Relaxed structures from a DFT study of these cases:
- a 2-atom Ir cluster on α-cristobalite SiO2(101) with 4.9 F per nm²
- a single Ir adatom on α-cristobalite SiO2(101) with 4.9 F per nm²
- a 3-atom Ir cluster on α-cristobalite SiO2(101) with 4.9 F per nm²
- a 4-atom Ir cluster on α-cristobalite SiO2(101) with 4.9 F per nm²
- a 5-atom Ir cluster on α-cristobalite SiO2(101) with 4.9 F per nm²
- a 6-atom Ir cluster on α-cristobalite SiO2(101) with 4.9 F per nm²

They can include metastable forms and reference structures, such as a clean host or a free molecule. Learned potentials proposed many of the starting structures, and made any amorphous part.

A slab (F8H8Ir6O56Si32, net moment 6 μB), relaxed in r2SCAN+rVV10 with the first 40 atoms held:
110
Lattice="12.8567 0 0 -2.0524 12.6918 0 0 0 26.7" pbc="T T F"
H 7.08 2.814 2
H 3.353 5.987 2
H -0.375 9.16 2
H 8.755 12.333 2
H 1.73 0.184 2.474
H 10.859 3.357 2.474
H 7.132 6.53 2.474
H 3.405 9.703 2.474
O 5.86 1.102 3.332
O 2.133 4.275 3.332
O 11.262 7.448 3.332
O 7.535 10.621 3.332
Si 6.589 2.542 3.355
Si 2.862 5.715 3.355
Si -0.866 8.888 3.355
Si 8.264 12.061 3.355
Si 2.254 0.294 3.843
O 9.267 0.518 3.774
Si 11.383 3.467 3.843
O 5.539 3.691 3.774
Si 7.656 6.64 3.843
O 1.812 6.864 3.774
Si 3.929 9.813 3.843
O 10.941 10.037 3.774
O 0 2.816 3.898
O 9.129 5.989 3.898
O 5.402 9.162 3.898
O 1.675 12.335 3.898
Si 5.232 0.017 4.345
O 2.383 1.84 4.29
Si 1.505 3.19 4.345
O 11.512 5.013 4.29
Si 10.634 6.363 4.345
O 7.785 8.186 4.29
Si 6.907 9.536 4.345
O 4.058 11.359 4.29
O 7.806 2.578 4.414
O 4.078 5.75 4.414
O 0.351 8.923 4.414
O 9.48 12.096 4.414
Si 9.105 1.72 4.848
Si 5.376 4.892 4.846
Si 1.649 8.064 4.846
Si 10.778 11.238 4.845
O 10.409 2.674 4.865
O 6.68 5.846 4.866
O 2.953 9.018 4.866
O -0.775 12.193 4.866
O 5.254 0.641 5.835
O 1.55 3.841 5.823
O 10.651 6.978 5.84
O 6.939 10.158 5.835
O 8.917 1.137 6.339
O 5.171 4.297 6.33
O 1.438 7.47 6.329
O 10.57 10.659 6.336
O 0.226 2.077 7.189
Si 4.687 0.344 7.316
Si 0.96 3.522 7.288
O 9.333 5.269 7.325
Si 10.087 6.701 7.327
O 5.635 8.423 7.293
Si 6.367 9.865 7.315
O 1.9 11.595 7.293
O 3.632 1.493 7.727
O -0.103 4.655 7.715
O 9.055 7.868 7.74
O 5.304 11.012 7.712
Si 9.487 1.279 7.848
Si 5.754 4.437 7.832
Si 2.035 7.604 7.826
Si -1.69 10.794 7.832
O 10.972 0.643 7.935
O 7.224 3.778 7.922
O 3.509 6.954 7.893
O -0.221 10.135 7.908
Si 12.497 1.004 8.236
O 9.622 2.828 8.283
Si 8.73 4.165 8.334
O 5.898 5.987 8.261
Si 5.018 7.331 8.305
O 2.165 9.153 8.265
Si 1.293 10.501 8.31
O -1.54 12.354 8.25
O 5.891 0.378 8.386
O 2.142 3.523 8.383
O 11.303 6.718 8.389
O 7.567 9.905 8.391
O 8.494 0.464 8.808
Si 3.463 2.696 8.791
O 4.75 3.657 8.819
Si -0.251 5.86 8.785
O 1.054 6.799 8.816
Si 8.88 9.071 8.808
O 10.18 10.018 8.832
Si 5.144 12.214 8.779
F -0.178 1.745 9.647
F 8.78 4.758 9.789
F 5.06 7.928 9.758
F 1.345 11.1 9.762
F 3.261 2.107 10.228
F -0.452 5.255 10.216
F 8.685 8.466 10.239
F 4.925 11.601 10.206
Ir 12.062 1.005 11.771
Ir 8.552 11.725 11.866
Ir 10.175 2.386 12.154
Ir 8.774 0.38 12.252
Ir 9.645 12.622 13.858
Ir 9.835 1.303 14.242

A slab (F8H8Ir6O56Si32), relaxed in r2SCAN+rVV10 with the first 40 atoms held:
110
Lattice="12.8567 0 0 -2.0524 12.6918 0 0 0 26.7" pbc="T T F"
H 7.08 2.814 2
H 3.353 5.987 2
H -0.375 9.16 2
H 8.755 12.333 2
H 1.73 0.184 2.474
H 10.859 3.357 2.474
H 7.132 6.53 2.474
H 3.405 9.703 2.474
O 5.86 1.102 3.332
O 2.133 4.275 3.332
O 11.262 7.448 3.332
O 7.535 10.621 3.332
Si 6.589 2.542 3.355
Si 2.862 5.715 3.355
Si -0.866 8.888 3.355
Si 8.264 12.061 3.355
Si 2.254 0.294 3.843
O 9.267 0.518 3.774
Si 11.383 3.467 3.843
O 5.539 3.691 3.774
Si 7.656 6.64 3.843
O 1.812 6.864 3.774
Si 3.929 9.813 3.843
O 10.941 10.037 3.774
O 0 2.816 3.898
O 9.129 5.989 3.898
O 5.402 9.162 3.898
O 1.675 12.335 3.898
Si 5.232 0.017 4.345
O 2.383 1.84 4.29
Si 1.505 3.19 4.345
O 11.512 5.013 4.29
Si 10.634 6.363 4.345
O 7.785 8.186 4.29
Si 6.907 9.536 4.345
O 4.058 11.359 4.29
O 7.806 2.578 4.414
O 4.078 5.75 4.414
O 0.351 8.923 4.414
O 9.48 12.096 4.414
Si 9.105 1.719 4.846
Si 5.376 4.892 4.846
Si 1.649 8.064 4.847
Si 10.779 11.237 4.846
O 10.407 2.675 4.866
O 6.681 5.846 4.867
O 2.955 9.015 4.864
O -0.777 12.195 4.864
O 5.281 0.687 5.817
O 1.521 3.807 5.84
O 10.661 6.989 5.834
O 6.934 10.146 5.843
O 8.915 1.124 6.333
O 5.164 4.307 6.335
O 1.442 7.468 6.331
O 10.575 10.64 6.328
O 1.89 11.589 7.104
Si 4.673 0.333 7.269
O 0.165 2.131 7.332
Si 0.952 3.544 7.326
O 9.335 5.278 7.3
Si 10.088 6.709 7.314
O 5.636 8.421 7.328
Si 6.367 9.862 7.327
O 3.614 1.468 7.719
O -0.063 4.724 7.738
O 9.048 7.873 7.719
O 5.317 11.016 7.73
Si 9.478 1.277 7.842
Si 5.751 4.432 7.836
Si 2.036 7.642 7.826
Si -1.679 10.803 7.823
O 7.228 3.789 7.911
O 3.5 6.967 7.918
O -0.21 10.146 7.891
O 10.946 0.617 7.976
O 2.197 9.203 8.199
Si 1.315 10.547 8.205
O -1.538 12.364 8.21
Si 12.47 0.993 8.329
O 9.623 2.832 8.257
Si 8.739 4.173 8.309
O 5.876 5.977 8.295
Si 5.008 7.329 8.332
O 5.848 0.332 8.377
O 2.165 3.538 8.39
O 11.286 6.735 8.391
O 7.565 9.903 8.408
O 8.455 0.51 8.819
Si 3.466 2.676 8.779
O 4.771 3.614 8.818
Si -0.245 5.924 8.808
O 1.052 6.869 8.837
Si 8.891 9.074 8.788
O 10.164 10.047 8.815
Si 5.127 12.221 8.786
F 1.465 11.326 9.555
F 12.58 1.538 9.807
F 8.792 4.764 9.766
F 5.051 7.923 9.793
F 3.256 2.096 10.227
F -0.456 5.299 10.234
F 8.696 8.456 10.222
F 4.958 11.631 10.232
Ir 11.44 8.106 11.498
Ir 0.817 8.798 11.747
Ir 3.023 9.607 11.912
Ir -0.281 12.621 11.89
Ir -1.028 10.389 12.008
Ir 1.276 11.025 12.705

A slab (F8H8Ir6O56Si32), relaxed in r2SCAN+rVV10 with the first 40 atoms held:
110
Lattice="12.8567 0 0 -2.0524 12.6918 0 0 0 26.7" pbc="T T F"
H 7.08 2.814 2
H 3.353 5.987 2
H -0.375 9.16 2
H 8.755 12.333 2
H 1.73 0.184 2.474
H 10.859 3.357 2.474
H 7.132 6.53 2.474
H 3.405 9.703 2.474
O 5.86 1.102 3.332
O 2.133 4.275 3.332
O 11.262 7.448 3.332
O 7.535 10.621 3.332
Si 6.589 2.542 3.355
Si 2.862 5.715 3.355
Si -0.866 8.888 3.355
Si 8.264 12.061 3.355
Si 2.254 0.294 3.843
O 9.267 0.518 3.774
Si 11.383 3.467 3.843
O 5.539 3.691 3.774
Si 7.656 6.64 3.843
O 1.812 6.864 3.774
Si 3.929 9.813 3.843
O 10.941 10.037 3.774
O 0 2.816 3.898
O 9.129 5.989 3.898
O 5.402 9.162 3.898
O 1.675 12.335 3.898
Si 5.232 0.017 4.345
O 2.383 1.84 4.29
Si 1.505 3.19 4.345
O 11.512 5.013 4.29
Si 10.634 6.363 4.345
O 7.785 8.186 4.29
Si 6.907 9.536 4.345
O 4.058 11.359 4.29
O 7.806 2.578 4.414
O 4.078 5.75 4.414
O 0.351 8.923 4.414
O 9.48 12.096 4.414
Si 9.104 1.719 4.844
Si 5.375 4.891 4.844
Si 10.776 11.237 4.844
O 10.408 2.673 4.867
O 6.68 5.845 4.866
Si 1.653 8.066 4.851
O 2.954 9.024 4.862
O -0.774 12.189 4.867
O 5.256 0.652 5.836
O 1.54 3.812 5.833
O 10.658 6.982 5.839
O 6.945 10.168 5.836
O 8.896 1.122 6.329
O 5.163 4.283 6.321
O 1.487 7.486 6.344
O 10.543 10.647 6.326
O 1.895 11.585 7.237
Si 4.673 0.335 7.309
O 0.207 2.082 7.276
Si 0.948 3.521 7.304
O 9.324 5.259 7.287
Si 10.084 6.686 7.317
O 5.636 8.417 7.252
Si 6.377 9.85 7.311
O -0.111 4.671 7.685
O 9.044 7.849 7.732
O 5.322 10.995 7.746
Si 9.49 1.27 7.825
O 3.633 1.483 7.761
Si 5.759 4.428 7.816
Si -1.699 10.791 7.814
O 10.956 0.605 7.915
O 7.225 3.756 7.899
Si 2.043 7.627 7.863
O -0.234 10.127 7.855
O 3.527 7.003 7.983
O 5.917 5.979 8.226
O -1.552 12.34 8.242
Si 12.472 0.988 8.299
O 9.628 2.82 8.252
Si 8.732 4.155 8.301
Si 5.061 7.337 8.309
O 2.143 9.182 8.294
Si 1.264 10.523 8.283
O 5.876 0.34 8.394
O 2.146 3.54 8.384
O 11.276 6.702 8.4
O 7.566 9.878 8.403
O 8.49 0.485 8.819
Si 3.462 2.713 8.797
O 4.765 3.655 8.816
Si -0.261 5.857 8.777
O 1.039 6.788 8.786
Si 8.89 9.05 8.796
O 10.177 10.014 8.829
Si 5.153 12.22 8.775
F 5.279 7.956 9.738
F 1.269 11.257 9.675
F 12.535 1.584 9.752
F 8.777 4.749 9.755
F -0.486 5.171 10.175
F 8.735 8.467 10.246
F 4.971 11.643 10.243
F 3.268 2.166 10.256
Ir -0.778 8.546 11.592
Ir 3.472 9.947 11.634
Ir 2.754 5.425 11.898
Ir 0.92 6.947 12.03
Ir 3.225 7.701 12.344
Ir 1.33 9.33 12.405

A slab (F8H8Ir6O56Si32, net moment 8 μB), relaxed in r2SCAN+rVV10 with the first 40 atoms held:
110
Lattice="12.8567 0 0 -2.0524 12.6918 0 0 0 26.7" pbc="T T F"
H 7.08 2.814 2
H 3.353 5.987 2
H -0.375 9.16 2
H 8.755 12.333 2
H 1.73 0.184 2.474
H 10.859 3.357 2.474
H 7.132 6.53 2.474
H 3.405 9.703 2.474
O 5.86 1.102 3.332
O 2.133 4.275 3.332
O 11.262 7.448 3.332
O 7.535 10.621 3.332
Si 6.589 2.542 3.355
Si 2.862 5.715 3.355
Si -0.866 8.888 3.355
Si 8.264 12.061 3.355
Si 2.254 0.294 3.843
O 9.267 0.518 3.774
Si 11.383 3.467 3.843
O 5.539 3.691 3.774
Si 7.656 6.64 3.843
O 1.812 6.864 3.774
Si 3.929 9.813 3.843
O 10.941 10.037 3.774
O 0 2.816 3.898
O 9.129 5.989 3.898
O 5.402 9.162 3.898
O 1.675 12.335 3.898
Si 5.232 0.017 4.345
O 2.383 1.84 4.29
Si 1.505 3.19 4.345
O 11.512 5.013 4.29
Si 10.634 6.363 4.345
O 7.785 8.186 4.29
Si 6.907 9.536 4.345
O 4.058 11.359 4.29
O 7.806 2.578 4.414
O 4.078 5.75 4.414
O 0.351 8.923 4.414
O 9.48 12.096 4.414
Si 9.103 1.719 4.847
Si 5.376 4.892 4.845
Si 1.649 8.064 4.844
O 10.407 2.673 4.865
O 6.68 5.848 4.865
O 2.953 9.019 4.866
Si 10.779 11.236 4.852
O -0.774 12.191 4.865
O 5.263 0.652 5.831
O 1.542 3.845 5.823
O 10.68 6.985 5.832
O 6.924 10.168 5.833
O 8.89 1.131 6.332
O 5.173 4.302 6.331
O 1.439 7.465 6.325
O 10.594 10.645 6.348
O 0.174 2.15 7.23
Si 4.691 0.398 7.318
Si 0.943 3.57 7.296
O 9.303 5.327 7.32
Si 10.089 6.737 7.31
O 5.591 8.49 7.327
Si 6.346 9.918 7.317
O 1.889 11.656 7.315
O 9.07 7.944 7.648
O 3.649 1.563 7.708
O -0.087 4.744 7.702
O 5.322 11.095 7.718
Si 9.483 1.309 7.828
Si 5.755 4.474 7.83
Si 2.034 7.63 7.819
Si -1.663 10.856 7.839
O 10.949 0.644 7.91
O 7.219 3.806 7.933
O 3.5 6.963 7.91
O -0.202 10.187 7.96
O 9.634 2.87 8.215
O 5.912 6.034 8.224
O 2.196 9.19 8.204
O -1.55 12.421 8.188
Si 12.459 1.058 8.273
Si 8.732 4.196 8.318
Si 5.007 7.359 8.316
Si 1.328 10.534 8.321
O 5.889 0.434 8.396
O 2.131 3.571 8.387
O 11.277 6.768 8.4
O 7.563 9.951 8.381
O 8.489 0.555 8.842
Si 3.46 2.753 8.785
O 4.74 3.726 8.83
Si -0.26 5.926 8.792
O 1.031 6.886 8.832
Si 8.86 9.089 8.757
O 10.174 10.057 8.843
Si 5.15 12.285 8.801
F 12.541 1.722 9.693
F 8.8 4.759 9.783
F 5.054 7.919 9.783
F 1.496 11.082 9.791
F 3.275 2.146 10.218
F -0.453 5.311 10.217
F 8.676 8.411 10.156
F 4.949 11.673 10.227
Ir 10.958 10.297 11.056
Ir -0.38 12.149 11.687
Ir 9.137 11.479 12.019
Ir -0.05 0.606 12.655
Ir -0.801 10.248 13.156
Ir 10.271 11.426 14.127

A slab (F8H8Ir6O56Si32, net moment 8 μB), relaxed in r2SCAN+rVV10 with the first 40 atoms held:
110
Lattice="12.8567 0 0 -2.0524 12.6918 0 0 0 26.7" pbc="T T F"
H 7.08 2.814 2
H 3.353 5.987 2
H -0.375 9.16 2
H 8.755 12.333 2
H 1.73 0.184 2.474
H 10.859 3.357 2.474
H 7.132 6.53 2.474
H 3.405 9.703 2.474
O 5.86 1.102 3.332
O 2.133 4.275 3.332
O 11.262 7.448 3.332
O 7.535 10.621 3.332
Si 6.589 2.542 3.355
Si 2.862 5.715 3.355
Si -0.866 8.888 3.355
Si 8.264 12.061 3.355
Si 2.254 0.294 3.843
O 9.267 0.518 3.774
Si 11.383 3.467 3.843
O 5.539 3.691 3.774
Si 7.656 6.64 3.843
O 1.812 6.864 3.774
Si 3.929 9.813 3.843
O 10.941 10.037 3.774
O 0 2.816 3.898
O 9.129 5.989 3.898
O 5.402 9.162 3.898
O 1.675 12.335 3.898
Si 5.232 0.017 4.345
O 2.383 1.84 4.29
Si 1.505 3.19 4.345
O 11.512 5.013 4.29
Si 10.634 6.363 4.345
O 7.785 8.186 4.29
Si 6.907 9.536 4.345
O 4.058 11.359 4.29
O 7.806 2.578 4.414
O 4.078 5.75 4.414
O 0.351 8.923 4.414
O 9.48 12.096 4.414
Si 5.376 4.892 4.846
Si 1.649 8.065 4.846
Si 10.779 11.239 4.844
Si 9.105 1.718 4.851
O 10.408 2.674 4.865
O 6.68 5.846 4.866
O 2.953 9.02 4.866
O -0.774 12.192 4.866
O 5.253 0.65 5.83
O 1.545 3.836 5.826
O 10.656 6.984 5.837
O 6.932 10.162 5.835
O 8.924 1.129 6.345
O 5.169 4.297 6.33
O 1.443 7.471 6.33
O 10.571 10.653 6.331
O 0.226 2.084 7.219
Si 4.69 0.365 7.314
Si 0.96 3.528 7.296
O 9.33 5.273 7.307
Si 10.084 6.704 7.321
O 5.617 8.447 7.307
Si 6.368 9.878 7.319
O 1.917 11.61 7.307
O 3.634 1.511 7.726
O -0.097 4.671 7.715
O 9.042 7.863 7.729
O 5.324 11.039 7.726
Si 5.757 4.446 7.829
Si 2.037 7.612 7.827
Si -1.677 10.79 7.823
Si 9.5 1.288 7.852
O 7.224 3.781 7.917
O 3.508 6.955 7.905
O -0.204 10.141 7.887
O 10.977 0.645 7.958
O 5.906 5.999 8.247
O -1.539 12.347 8.244
Si 12.507 1.005 8.268
O 9.628 2.841 8.265
Si 8.732 4.173 8.322
Si 5.018 7.337 8.311
O 2.181 9.162 8.257
Si 1.304 10.508 8.31
O 5.904 0.414 8.372
O 2.147 3.544 8.386
O 11.293 6.722 8.39
O 7.578 9.906 8.386
O 8.496 0.498 8.836
Si 3.466 2.714 8.792
O 4.755 3.673 8.824
Si -0.253 5.874 8.786
O 1.046 6.822 8.819
Si 8.888 9.068 8.799
O 10.207 9.983 8.813
Si 5.144 12.242 8.786
F -0.165 1.715 9.683
F 8.777 4.764 9.777
F 5.068 7.92 9.77
F 1.343 11.094 9.768
F 3.267 2.122 10.228
F -0.446 5.272 10.218
F 8.688 8.437 10.227
F 4.894 11.65 10.216
Ir 7.965 10.995 11.677
Ir 9.431 0.521 11.802
Ir 10.357 11.586 11.849
Ir 11.778 1.171 11.928
Ir 10.579 0.76 13.934
Ir 9.166 11.208 13.877

A slab (F8H8Ir6O56Si32, net moment 4 μB), relaxed in r2SCAN+rVV10 with the first 40 atoms held:
110
Lattice="12.8567 0 0 -2.0524 12.6918 0 0 0 26.7" pbc="T T F"
H 7.08 2.814 2
H 3.353 5.987 2
H -0.375 9.16 2
H 8.755 12.333 2
H 1.73 0.184 2.474
H 10.859 3.357 2.474
H 7.132 6.53 2.474
H 3.405 9.703 2.474
O 5.86 1.102 3.332
O 2.133 4.275 3.332
O 11.262 7.448 3.332
O 7.535 10.621 3.332
Si 6.589 2.542 3.355
Si 2.862 5.715 3.355
Si -0.866 8.888 3.355
Si 8.264 12.061 3.355
Si 2.254 0.294 3.843
O 9.267 0.518 3.774
Si 11.383 3.467 3.843
O 5.539 3.691 3.774
Si 7.656 6.64 3.843
O 1.812 6.864 3.774
Si 3.929 9.813 3.843
O 10.941 10.037 3.774
O 0 2.816 3.898
O 9.129 5.989 3.898
O 5.402 9.162 3.898
O 1.675 12.335 3.898
Si 5.232 0.017 4.345
O 2.383 1.84 4.29
Si 1.505 3.19 4.345
O 11.512 5.013 4.29
Si 10.634 6.363 4.345
O 7.785 8.186 4.29
Si 6.907 9.536 4.345
O 4.058 11.359 4.29
O 7.806 2.578 4.414
O 4.078 5.75 4.414
O 0.351 8.923 4.414
O 9.48 12.096 4.414
Si 9.104 1.717 4.847
Si 5.378 4.89 4.848
Si 1.643 8.065 4.842
Si 10.781 11.24 4.841
O 10.409 2.671 4.866
O 6.681 5.845 4.868
O 2.952 9.014 4.869
O -0.775 12.201 4.861
O 5.292 0.674 5.822
O 1.521 3.832 5.837
O 10.623 7.024 5.818
O 6.944 10.096 5.868
O 8.915 1.115 6.334
O 5.199 4.268 6.328
O 1.391 7.463 6.319
O 10.613 10.651 6.319
O 9.602 5.061 7.196
Si 4.85 0.297 7.325
O 0.373 2.015 7.304
Si 1.069 3.465 7.34
Si 10.102 6.603 7.282
O 5.638 8.32 7.303
O 2.202 11.494 7.283
Si 6.432 9.733 7.364
O 3.514 6.814 7.721
O -0.013 10.152 7.664
O 11.084 0.562 7.773
Si 9.593 1.174 7.802
O 3.717 1.33 7.831
O 7.347 3.8 7.828
Si 5.837 4.372 7.812
Si 2.082 7.541 7.776
O 8.91 7.512 7.824
Si -1.524 10.728 7.763
O 5.39 10.891 7.811
O -0.009 4.543 7.895
Si 8.871 4.081 8.245
Si 1.454 10.439 8.236
O 6.106 0.391 8.333
Si 12.576 0.9 8.267
O 9.685 2.701 8.322
O 2.334 3.5 8.337
O 5.863 5.895 8.319
O 11.379 6.71 8.282
Si 4.974 7.229 8.282
O 2.284 9.063 8.265
O -1.426 12.274 8.257
O 7.612 9.651 8.457
O 10.453 9.83 8.722
O 8.696 0.314 8.822
Si 3.591 2.607 8.807
O 4.939 3.476 8.806
Si -0.203 5.877 8.758
O 1.121 6.765 8.825
Si 5.284 12.15 8.804
Si 8.46 8.412 9.135
F 12.54 1.482 9.733
F 8.946 4.767 9.668
F 4.754 7.833 9.717
F 1.397 11.035 9.694
F 7.361 7.524 9.876
F 3.329 2.122 10.276
F -0.568 5.482 10.28
F 5.013 11.661 10.27
Ir 10.229 9.029 10.477
Ir 10.94 7.021 11.498
Ir -1.159 10.318 12.204
Ir 9.374 9.77 12.575
Ir -0.527 8.292 13.047
Ir 9.979 7.73 13.544

A slab (F8H8Ir6O56Si32), relaxed in PBEsol with the first 40 atoms held:
110
Lattice="12.8567 0 0 -2.0524 12.6918 0 0 0 26.7" pbc="T T F"
H 7.08 2.814 2
H 3.353 5.987 2
H -0.375 9.16 2
H 8.755 12.333 2
H 1.73 0.184 2.474
H 10.859 3.357 2.474
H 7.132 6.53 2.474
H 3.405 9.703 2.474
O 5.86 1.102 3.332
O 2.133 4.275 3.332
O 11.262 7.448 3.332
O 7.535 10.621 3.332
Si 6.589 2.542 3.355
Si 2.862 5.715 3.355
Si -0.866 8.888 3.355
Si 8.264 12.061 3.355
Si 2.254 0.294 3.843
O 9.267 0.518 3.774
Si 11.383 3.467 3.843
O 5.539 3.691 3.774
Si 7.656 6.64 3.843
O 1.812 6.864 3.774
Si 3.929 9.813 3.843
O 10.941 10.037 3.774
O 0 2.816 3.898
O 9.129 5.989 3.898
O 5.402 9.162 3.898
O 1.675 12.335 3.898
Si 5.232 0.017 4.345
O 2.383 1.84 4.29
Si 1.505 3.19 4.345
O 11.512 5.013 4.29
Si 10.634 6.363 4.345
O 7.785 8.186 4.29
Si 6.907 9.536 4.345
O 4.058 11.359 4.29
O 7.806 2.578 4.414
O 4.078 5.75 4.414
O 0.351 8.923 4.414
O 9.48 12.096 4.414
Si 9.107 1.718 4.857
O 10.414 2.676 4.883
Si 5.379 4.891 4.857
O 6.687 5.848 4.883
Si 1.652 8.064 4.861
O 2.961 9.018 4.881
Si 10.782 11.236 4.861
O -0.77 12.196 4.881
O 5.274 0.662 5.838
O 1.531 3.803 5.849
O 10.66 6.984 5.847
O 6.933 10.15 5.85
O 8.905 1.131 6.353
O 5.168 4.306 6.353
O 1.447 7.483 6.36
O 10.581 10.647 6.356
O 1.891 11.604 7.236
Si 4.687 0.35 7.317
Si 0.965 3.549 7.346
Si 10.101 6.721 7.344
Si 6.379 9.884 7.349
O 0.179 2.131 7.366
O 9.34 5.289 7.357
O 5.639 8.441 7.372
O 3.631 1.506 7.742
O -0.059 4.738 7.739
O 9.057 7.893 7.745
O 5.326 11.047 7.747
Si 9.491 1.286 7.861
O 7.24 3.776 7.934
Si 5.767 4.444 7.857
Si 2.047 7.648 7.864
O -0.206 10.135 7.945
Si -1.672 10.811 7.86
O 10.955 0.602 7.97
O 3.513 6.962 7.951
O 9.657 2.842 8.289
O 5.916 5.992 8.312
O 2.213 9.203 8.281
Si 1.311 10.543 8.321
O -1.521 12.372 8.269
O 5.873 0.38 8.42
Si 12.469 1 8.371
O 2.176 3.573 8.423
Si 8.746 4.172 8.361
O 11.305 6.766 8.423
Si 5.023 7.336 8.377
O 7.586 9.945 8.426
Si 3.48 2.705 8.821
Si -0.235 5.924 8.832
Si 8.897 9.089 8.827
Si 5.147 12.243 8.826
O 8.482 0.531 8.871
O 4.787 3.652 8.867
O 1.065 6.874 8.888
O 10.186 10.053 8.879
F 1.415 11.237 9.73
F 8.78 4.734 9.838
F 12.524 1.551 9.854
F 5.07 7.898 9.856
F 3.272 2.124 10.272
F -0.45 5.287 10.261
F 8.67 8.479 10.267
F 4.969 11.649 10.274
Ir 11.399 7.935 11.98
Ir 0.78 8.627 12.027
Ir -1.071 10.23 12.27
Ir 2.969 9.383 12.476
Ir -0.389 12.464 12.54
Ir 1.189 10.808 13.088

A slab (F8H8Ir6O56Si32), relaxed in rev-vdW-DF2 with the first 40 atoms held:
110
Lattice="12.8567 0 0 -2.0524 12.6918 0 0 0 26.7" pbc="T T F"
H 7.08 2.814 2
H 3.353 5.987 2
H -0.375 9.16 2
H 8.755 12.333 2
H 1.73 0.184 2.474
H 10.859 3.357 2.474
H 7.132 6.53 2.474
H 3.405 9.703 2.474
O 5.86 1.102 3.332
O 2.133 4.275 3.332
O 11.262 7.448 3.332
O 7.535 10.621 3.332
Si 6.589 2.542 3.355
Si 2.862 5.715 3.355
Si -0.866 8.888 3.355
Si 8.264 12.061 3.355
Si 2.254 0.294 3.843
O 9.267 0.518 3.774
Si 11.383 3.467 3.843
O 5.539 3.691 3.774
Si 7.656 6.64 3.843
O 1.812 6.864 3.774
Si 3.929 9.813 3.843
O 10.941 10.037 3.774
O 0 2.816 3.898
O 9.129 5.989 3.898
O 5.402 9.162 3.898
O 1.675 12.335 3.898
Si 5.232 0.017 4.345
O 2.383 1.84 4.29
Si 1.505 3.19 4.345
O 11.512 5.013 4.29
Si 10.634 6.363 4.345
O 7.785 8.186 4.29
Si 6.907 9.536 4.345
O 4.058 11.359 4.29
O 7.806 2.578 4.414
O 4.078 5.75 4.414
O 0.351 8.923 4.414
O 9.48 12.096 4.414
Si 9.105 1.715 4.864
O 10.415 2.675 4.893
Si 5.377 4.888 4.864
O 6.688 5.847 4.893
Si 1.65 8.061 4.867
O 2.963 9.018 4.891
Si 10.78 11.233 4.867
O -0.768 12.195 4.891
O 5.274 0.678 5.835
O 1.534 3.813 5.849
O 10.659 6.996 5.846
O 6.931 10.163 5.848
O 8.895 1.112 6.356
O 5.158 4.288 6.356
O 1.438 7.462 6.361
O 10.566 10.632 6.36
O 1.884 11.591 7.191
Si 4.667 0.349 7.305
O 0.177 2.11 7.336
Si 0.947 3.544 7.337
O 9.332 5.274 7.326
Si 10.081 6.718 7.337
O 5.627 8.429 7.343
Si 6.357 9.883 7.34
O 3.596 1.496 7.735
O -0.097 4.724 7.724
O 9.021 7.881 7.74
O 5.288 11.037 7.741
Si 9.488 1.263 7.865
O 7.238 3.745 7.934
Si 5.764 4.421 7.861
Si 2.042 7.624 7.868
O -0.208 10.104 7.935
Si -1.678 10.785 7.866
O 10.954 0.572 7.968
O 3.511 6.933 7.956
O 9.665 2.824 8.284
Si 8.75 4.157 8.346
O 5.927 5.978 8.304
O 2.219 9.188 8.268
Si 1.314 10.53 8.288
O -1.513 12.351 8.272
O 5.845 0.377 8.425
Si 12.473 0.982 8.357
O 2.148 3.57 8.432
O 11.28 6.762 8.429
Si 5.028 7.321 8.363
O 7.56 9.947 8.429
Si 3.455 2.695 8.824
Si -0.261 5.906 8.829
Si 8.868 9.077 8.83
Si 5.12 12.234 8.829
O 8.468 0.511 8.874
O 4.771 3.636 8.871
O 1.05 6.85 8.888
O 10.171 10.028 8.883
F 1.427 11.263 9.682
F 12.533 1.561 9.836
F 8.791 4.744 9.82
F 5.085 7.905 9.84
F 3.247 2.101 10.276
F -0.474 5.248 10.254
F 8.628 8.458 10.269
F 4.94 11.627 10.278
Ir 0.801 8.614 11.949
Ir 11.4 7.931 12.007
Ir -1.059 10.254 12.125
Ir 3.006 9.43 12.254
Ir -0.386 12.511 12.351
Ir 1.222 10.859 12.926
